Relaxed structures: Zn0.5625Cd0.4375Se/MgS on Zn0.625Cd0.375Se(001)

Each layer is strained to the substrate's lattice, and an alloy is one quasirandom cell.

A superlattice of the two layers (Cd11Mg24S24Se24Zn13), relaxed in r2SCAN:
96
Lattice="8.235 0 0 0 8.235 0 0 0 33.8364" pbc="T T T"
Zn 0.024 0.023 0.615
Zn 4.093 0.025 0.596
Zn 0.028 4.095 0.667
Cd 4.086 4.104 0.652
Se 6.17 0.007 1.913
Se 2.064 0.088 2.009
Se 6.28 4.125 2.094
Se 1.954 4.009 2.195
Zn 2.035 1.979 3.583
Cd 6.179 1.999 3.63
Cd 2.046 6.232 3.613
Cd 6.188 6.252 3.626
Se 0.121 1.927 5.11
Se 3.982 1.94 5.089
Se 4.113 6.278 5.24
Se 0.002 6.278 5.261
Zn 0.034 0.032 6.659
Zn 4.073 0.036 6.657
Cd 0.048 4.055 6.661
Cd 4.066 4.061 6.659
Se 6.181 0.121 7.972
Se 2.041 0.004 8.1
Se 6.175 3.999 8.216
Se 2.056 4.119 8.349
Zn 2.034 1.987 9.582
Zn 6.202 1.981 9.577
Zn 2.033 6.254 9.585
Cd 6.206 6.252 9.576
Se 4.117 1.915 10.892
Se 0.002 2.023 10.99
Se 4.002 6.304 11.019
Se 0.118 6.195 11.115
Zn 0.038 4.073 12.401
Cd 4.069 4.067 12.398
Zn 0.034 0.033 12.453
Zn 4.079 0.037 12.453
Se 6.173 0.009 13.742
Se 6.283 4.115 13.805
Se 2.056 0.124 13.878
Se 1.944 3.99 13.947
Zn 2.03 2.037 15.428
Cd 6.19 2.042 15.417
Cd 2.039 6.195 15.386
Cd 6.198 6.201 15.394
Se 0.1 2.042 16.945
Se 4.007 2.061 16.897
Se 0.001 6.185 17.047
Se 4.119 6.176 16.999
Mg 4.1 4.093 18.447
Mg 0.016 0.023 18.495
Mg 4.1 0.027 18.45
Mg 0.017 4.09 18.467
S 2.07 0.011 19.84
S 6.164 0.025 19.799
S 2.065 4.109 19.826
S 6.17 4.094 19.785
Mg 6.173 6.175 21.117
Mg 2.064 2.063 21.176
Mg 6.173 2.063 21.164
Mg 2.063 6.175 21.154
S 4.123 2.063 22.505
S 8.232 2.063 22.498
S 4.129 6.177 22.48
S 8.226 6.178 22.474
Mg -0.001 4.126 23.828
Mg 4.122 4.126 23.828
Mg -0.001 8.232 23.826
Mg 4.122 8.232 23.827
S 2.061 0.001 25.165
S 6.177 0.002 25.169
S 2.062 4.123 25.162
S 6.176 4.122 25.165
Mg 2.066 2.064 26.506
Mg 6.173 2.065 26.503
Mg 2.066 6.177 26.506
Mg 6.173 6.177 26.504
S 0 2.073 27.835
S 0 6.169 27.828
S 4.123 2.065 27.857
S 4.122 6.177 27.851
Mg 8.231 0 29.145
Mg 4.127 0 29.195
Mg 4.126 4.125 29.202
Mg 8.232 4.125 29.187
S 2.056 4.126 30.528
S 2.036 8.233 30.488
S 6.205 8.226 30.514
S 6.185 4.133 30.553
Mg 2.034 2.045 31.829
Mg 6.206 2.046 31.851
Mg 2.034 6.197 31.852
Mg 6.209 6.196 31.901
S 4.111 1.958 33.106
S 0.012 2.075 33.223
S 4.098 6.286 33.152
S 0.03 6.164 33.27
